Relaxed point defects in TiNiAl (Imma)

Each is one defect in a periodic cell, named by the atoms that it adds and removes. Nearby atoms may have rearranged, and its site needn't be the most stable one. Unless it was free, the lattice is the bulk crystal's, which may come from another functional.

One Ti vacancy (Al16Ni16Ti15, net moment 14.4 μB), relaxed in r2SCAN:
47
Lattice="-5.0152 -4.9013 6.7358 -5.0152 -4.9013 -6.7358 5.0152 -4.9013 -6.7358" pbc="T T T"
Ni 0 -9.797 -13.423
Al -1.264 -8.577 -11.718
Al -3.764 -11.049 -8.398
Ti -2.423 -8.577 -7.679
Ni -5.015 -12.258 -6.687
Ni 0 -7.336 -6.716
Ni 0 -4.9 -6.735
Ti -2.538 -11.024 -5.865
Ti -2.538 -6.13 -5.865
Ti 2.538 -6.13 -5.865
Al -3.759 -8.577 -5.068
Al -1.257 -8.577 -5.054
Al -3.751 -3.676 -4.982
Ti -5.015 -11.022 -4.212
Ti -5.015 -6.133 -4.212
Ti 0 -6.13 -4.242
Ni -7.521 -9.803 -3.367
Ni -2.509 -9.803 -3.367
Ni -7.521 -7.351 -3.367
Ni -2.509 -7.351 -3.367
Ni -2.424 -4.91 -3.363
Ni 2.424 -4.91 -3.363
Ti -5.015 -8.577 -2.515
Ti 0 -8.577 -2.492
Ti 0 -3.676 -2.461
Al -8.779 -11.007 -1.662
Al -6.27 -11.023 -1.683
Al -3.76 -11.023 -1.683
Al -1.251 -11.007 -1.662
Al -6.27 -6.131 -1.683
Al -3.76 -6.131 -1.683
Al -1.251 -6.148 -1.662
Ti -2.592 -3.676 -0.943
Ti -7.52 -8.577 -0.849
Ti -2.51 -8.577 -0.849
Ni -5.015 -7.354 0.001
Ni -5.015 -4.917 0.019
Ni 0 -4.897 -0.003
Ni 0 -2.455 -0.003
Ti -2.477 -6.123 0.87
Al -6.265 -8.577 1.668
Al -3.765 -8.577 1.668
Al -3.758 -3.676 1.682
Al -1.256 -3.676 1.667
Ti -5.015 -6.124 2.494
Ni -7.439 -7.343 3.373
Ni -2.591 -7.343 3.373

One Ni vacancy (Al16Ni15Ti16, net moment 18 μB), relaxed in r2SCAN:
47
Lattice="-5.0152 -4.9013 6.7358 -5.0152 -4.9013 -6.7358 5.0152 -4.9013 -6.7358" pbc="T T T"
Ni -2.486 -9.803 -10.122
Ti 0 -8.583 -9.279
Al -3.755 -11.015 -8.421
Al -1.25 -11.013 -8.426
Al -3.76 -6.106 -8.363
Al 3.76 -6.106 -8.363
Ti -2.51 -8.565 -7.603
Ni 0 -7.36 -6.745
Ni -5.015 -7.321 -6.713
Ni 0 -4.901 -6.736
Ti -2.51 -11.04 -5.868
Ti -2.413 -6.155 -5.851
Ti 2.413 -6.155 -5.851
Al -3.755 -8.591 -5.051
Al -1.25 -8.592 -5.046
Al -1.251 -3.672 -5.039
Al 1.251 -3.672 -5.039
Ti -5.015 -11.044 -4.247
Ti -5.015 -6.165 -4.241
Ti 0 -6.131 -4.22
Ni -2.508 -7.352 -3.368
Ni -2.529 -4.902 -3.386
Ni -2.508 -2.451 -3.368
Ni 2.508 -2.451 -3.368
Ni -2.486 -9.802 -3.35
Ti -5.015 -8.573 -2.516
Ti 0 -8.539 -2.495
Ti 0 -3.66 -2.489
Al -6.266 -11.032 -1.697
Al -3.764 -11.032 -1.697
Al -3.766 -6.112 -1.69
Al -1.26 -6.113 -1.685
Ti -7.428 -8.549 -0.885
Ti -2.603 -8.549 -0.885
Ti -2.505 -3.664 -0.867
Ni 0 -7.383 -0.023
Ni -5.015 -7.344 0.009
Ni -5.015 -4.901 0
Ni 0 -4.901 0
Ti -2.505 -6.139 0.867
Al -8.775 -8.598 1.628
Al -1.256 -8.598 1.628
Al -3.766 -3.691 1.69
Al -1.26 -3.689 1.685
Ti -5.015 -6.121 2.543
Ni -2.529 -4.901 3.386
Ni -2.508 -2.451 3.368

One Al vacancy (Al15Ni16Ti16, net moment 17.2 μB), relaxed in r2SCAN:
47
Lattice="-5.0152 -4.9013 6.7358 -5.0152 -4.9013 -6.7358 5.0152 -4.9013 -6.7358" pbc="T T T"
Ni -2.466 -9.798 -10.126
Ni 2.447 -7.369 -10.099
Ti 0.078 -8.577 -9.25
Al -1.254 -6.127 -8.42
Al 1.252 -6.11 -8.389
Ti -2.49 -8.577 -7.606
Ni -4.955 -12.27 -6.741
Ni -5.007 -9.808 -6.74
Ni -0.011 -9.803 -6.734
Ni -0.011 -7.352 -6.734
Ni -5.007 -7.346 -6.74
Ni -0.042 -4.896 -6.713
Ti -2.551 -11.019 -5.87
Ti -2.551 -6.136 -5.87
Ti 2.524 -6.118 -5.85
Al -6.148 -13.479 -5.064
Al -3.761 -8.577 -5.052
Al 1.254 -3.676 -5.052
Al -1.259 -8.577 -5.044
Al -1.375 -3.676 -5.04
Ti -0.017 -6.118 -4.254
Ti -4.972 -11.019 -4.234
Ti -4.972 -6.136 -4.234
Ni -7.481 -12.258 -3.391
Ni -7.512 -9.803 -3.37
Ni -2.516 -9.808 -3.364
Ni -7.512 -7.352 -3.37
Ni -2.516 -7.346 -3.364
Ni -2.568 -4.885 -3.363
Ti -5.032 -8.577 -2.498
Ti 0.003 -8.577 -2.511
Ti 0.015 -3.676 -2.508
Al -6.269 -6.127 -1.684
Al -3.763 -6.143 -1.654
Al -1.254 -6.127 -1.684
Al 1.255 -6.11 -1.714
Al -1.254 -1.225 -1.684
Ti -7.6 -8.577 -0.854
Ti -2.522 -8.577 -0.86
Ti -2.511 -3.676 -0.857
Ni -9.97 -9.786 -0.005
Ni -5.057 -7.357 0.023
Ti -2.491 -6.135 0.886
Al -3.761 -3.676 1.684
Al -1.248 -3.676 1.676
Ti -5.032 -6.135 2.482
Al -3.76 -6.143 5.021
